Computed properties of SrSnBr4 (P2/m)

This crystal was built from SrGeBr4 (P2/m; itself a constructed crystal) by replacing Ge by Sn.

Our DFT code relaxed the cell in r2SCAN+rVV10, with our DFT code's soft PAW datasets, plane waves to 500 eV, Gaussian smearing of 0.02 eV. That geometry also served for the hybrid HSE06 (our DFT code) and MGGAC (VASP). A copy was also relaxed with rVV10 (our DFT code).

Computing times, on virtual CPUs of a shared AMD EPYC server
Method | k-points | One run
r2SCAN+rVV10 (our DFT code) | 5×6×4 | 49 s on 1 CPU
r2SCAN+rVV10 (VASP) | 5×6×4 | not given
rVV10 (our DFT code) | 5×6×4 | 40 s on 1 CPU
SCAN (GPAW) | 5×6×4 | not given
MGGAC (VASP) | 5×6×4 | not given
PBE0 (VASP) | 3×4×2 | not given
HSE06 (our DFT code) | 3×4×2 | 37 s on 1 CPU
HSE06+BSE (VASP) | 5×8×4 | not given
One run is the wall time to compute the 6-atom cell from scratch, at fixed geometry with those k-points, plus any analysis of its bands, orbitals and charges, which differs between methods. The time of a method with +BSE in its name includes its semilocal bands and screening, but not the run whose gap it borrows.

The formation energy's elemental references include the Br2 molecule. MGGAC is a meta-GGA whose exchange comes from a model hole and depends on the kinetic energy density alone.

Band gap (eV): r2SCAN+rVV10 gives 2.82, HSE06 gives 3.33, rVV10 gives 2.47, MGGAC gives 3.11
Formation energy (eV/atom): r2SCAN+rVV10 gives −1.782, rVV10 gives −1.728
Volume per atom (Å³): r2SCAN+rVV10 gives 35.18, rVV10 gives 35.33
Bulk modulus (GPa): rVV10 gives 18
Harmonic-mean electron mass (m_e): r2SCAN+rVV10 gives 0.683, rVV10 gives 0.663, MGGAC gives 0.761
Harmonic-mean hole mass (m_e): r2SCAN+rVV10 gives 1.09, rVV10 gives 0.98, MGGAC gives 1.25
Shear modulus (GPa): rVV10 gives 8

In r2SCAN+rVV10 the gap is indirect; the valence edge is mainly Br p and Sn s; the conduction edge is mainly Sn p. Excitons were added by the Bethe-Salpeter equation (HSE06+BSE, in VASP), on r2SCAN bands moved rigidly to the gap of HSE06. In tests, such excitons' binding energies lay 10 to 90% above those of published calculations. The ions are held still. In a polar crystal their screening weakens the real binding, at times severalfold if it is well under 1 eV. The equation's k-mesh and limited bands can put its refractive index 5% off, or 10% near the absorption edge. HSE06's gap is often 1 to 3 eV too narrow in a wide-gap crystal, and about 1 eV in a thin film, which puts the excitons too low by as much, and an index up to 15% too high. In HSE06+BSE, the lowest direct exciton's binding energy is 0.54 eV, the lowest bright exciton's energy is 3.08 eV and the mean refractive index at 589 nm is 2.31. The binding energy counts from the smallest direct gap, and that exciton is bright.

At 0 K, r2SCAN+rVV10 finds no imaginary vibration at the zone centre.

The crystal is monoclinic, P2/m (No. 10), with a = 6.200 Å, b = 4.425 Å, c = 7.694 Å, β = 90.2°. Its sites are Sn 1f (0, 1/2, 1/2); Br 2m (0.257, 0, 0.338), 2n (0.741, 1/2, 0.171); Sr 1a (0, 0, 0). Sr has 6 Br at 3.04 Å; Sn has 6 Br at 2.99 to 3.00 Å.